Relaxed structures: R-3m KErTe2(10-14) on F-43m CdSe(110)

2 cells of KErTe2(10-14) on 3 of CdSe(110), with [1-210] along [1-10]; the film is strained by −2.4% and −4.4% in the plane and +1.4% along its normal. The learned potential PET-MAD placed the film on the substrate, for up to three pairs of terminations. DFT then relaxed up to 6 Å on each side of the interface, with the rest of the substrate held and the rest of the film rigid, and the same atoms of each slab alone.

The interface (33 Cd, 12 Er, 12 K, 33 Se and 24 Te atoms), relaxed in r2SCAN+rVV10:
114
Lattice="4.3211 0 0 0 18.3327 0 0 0 56" pbc="T T F"
Se 2.166 1.693 7.271
Se 2.166 7.804 7.271
Se 2.166 13.915 7.271
Cd 0.005 0.479 8.003
Cd 0.005 6.59 8.003
Cd 0.005 12.701 8.003
Cd 2.165 3.071 9.496
Cd 2.165 9.182 9.496
Cd 2.165 15.293 9.496
Se 0.004 4.598 9.665
Se 0.004 10.708 9.665
Se 0.004 16.819 9.665
Se 2.165 1.574 11.733
Se 2.165 7.685 11.733
Se 2.165 13.796 11.733
Cd 0.005 0.041 11.822
Cd 0.005 6.152 11.822
Cd 0.005 12.263 11.822
Cd 2.161 3.055 13.927
Se 0 4.583 13.927
Cd 2.161 9.166 13.927
Se 0 10.694 13.927
Cd 2.161 15.277 13.927
Se 0 16.805 13.927
Cd 0 0 16.088
Se 2.161 1.528 16.088
Cd 0 6.111 16.088
Se 2.161 7.639 16.088
Cd 0 12.222 16.088
Se 2.161 13.749 16.088
Cd 2.161 3.055 18.249
Se 0 4.583 18.249
Cd 2.161 9.166 18.249
Se 0 10.694 18.249
Cd 2.161 15.277 18.249
Se 0 16.805 18.249
Cd 0 0 20.409
Se 2.161 1.528 20.409
Cd 0 6.111 20.409
Se 2.161 7.639 20.409
Cd 0 12.222 20.409
Se 2.161 13.749 20.409
Cd 2.161 3.055 22.57
Se 0 4.583 22.57
Cd 2.161 9.166 22.57
Se 0 10.694 22.57
Cd 2.161 15.277 22.57
Se 0 16.805 22.57
Cd 4.313 0.032 24.723
Se 2.151 7.499 24.669
Cd 4.31 12.303 24.654
Se 2.15 13.753 24.655
Se 2.153 1.609 24.81
Cd 4.311 5.965 24.861
Cd 2.142 9.341 26.514
Se 4.304 16.673 26.737
Se 4.303 10.762 26.753
Cd 2.143 15.164 26.887
Cd 2.145 3.001 27.065
Se 4.305 4.659 27.261
Se 2.137 8.259 28.923
Cd 4.297 6.777 28.997
Cd 4.297 12.196 28.995
Se 2.137 13.646 28.969
Cd 4.295 18.019 28.962
Se 2.135 1.252 29.098
K 2.133 4.274 30.591
Te 4.293 16.553 31.401
Er 2.133 8.8 31.738
Te 4.294 10.998 31.773
Er 2.133 0.322 31.907
Te 4.294 6.654 31.877
K 2.133 13.862 31.989
Te 4.293 2.362 32.268
Te 2.13 8.998 34.832
Te 2.13 18.213 34.925
Er 4.29 11.055 35.097
K 4.29 15.735 35.09
Er 4.29 1.988 35.21
K 4.29 6.469 35.228
Te 2.13 13.156 35.328
Te 2.13 4.038 35.435
Te 4.29 1.734 38.212
Te 4.29 10.9 38.212
Er 2.129 3.861 38.428
K 2.129 8.445 38.428
Er 2.129 13.028 38.428
K 2.129 17.611 38.428
Te 4.289 5.989 38.647
Te 4.289 15.156 38.647
Te 2.13 3.691 41.5
Te 2.13 12.857 41.5
K 4.289 1.235 41.715
Er 4.29 5.818 41.716
K 4.289 10.402 41.715
Er 4.29 14.984 41.716
Te 2.129 7.946 41.935
Te 2.129 17.112 41.935
Te 4.29 5.711 44.848
Te 4.29 14.877 44.848
Er 2.129 7.796 45.044
Er 2.129 16.963 45.044
Te 4.289 0.774 45.082
K 2.13 3.26 45.1
Te 4.289 9.94 45.082
K 2.13 12.426 45.1
Er 4.291 0.785 48.064
Er 4.291 9.951 48.064
Te 2.131 7.804 48.162
Te 2.131 16.971 48.162
K 4.294 5.271 48.482
K 4.294 14.437 48.482
Te 2.131 2.731 48.671
Te 2.131 11.897 48.671

The strained slab of R-3m KErTe2(10-14) alone (12 Er, 12 K and 24 Te atoms), relaxed in r2SCAN+rVV10:
48
Lattice="4.3211 0 0 0 18.3327 0 0 0 30.24" pbc="T T F"
Te 4.28 7.081 6.568
Te 4.28 16.247 6.569
K 2.119 4.503 6.682
K 2.119 13.669 6.68
Te 4.28 1.95 7.113
Te 4.28 11.116 7.113
Er 2.119 9.002 7.205
Er 2.119 18.168 7.205
K 4.28 6.477 10.101
Te 2.12 8.993 10.14
K 4.28 15.643 10.101
Te 2.12 18.159 10.14
Er 4.28 1.95 10.199
Er 4.28 11.117 10.199
Te 2.12 4.009 10.389
Te 2.12 13.176 10.389
Te 4.282 1.781 13.266
Te 4.282 10.947 13.266
Er 2.121 3.908 13.483
K 2.12 8.492 13.482
Er 2.121 13.075 13.483
K 2.12 17.658 13.482
Te 4.281 6.036 13.701
Te 4.281 15.203 13.701
Te 2.121 3.738 16.554
Te 2.121 12.904 16.554
K 4.281 1.282 16.77
Er 4.282 5.865 16.77
K 4.281 10.449 16.77
Er 4.282 15.031 16.77
Te 2.121 7.993 16.989
Te 2.121 17.159 16.989
Te 4.282 5.758 19.902
Te 4.282 14.924 19.902
Te 4.28 0.821 20.136
Er 2.121 7.843 20.099
Te 4.28 9.987 20.136
Er 2.121 17.01 20.099
K 2.122 3.307 20.154
K 2.122 12.473 20.154
Er 4.283 0.832 23.118
Er 4.283 9.998 23.118
Te 2.123 7.851 23.216
Te 2.123 17.018 23.216
K 4.286 5.318 23.536
K 4.286 14.484 23.536
Te 2.123 2.777 23.725
Te 2.123 11.944 23.725
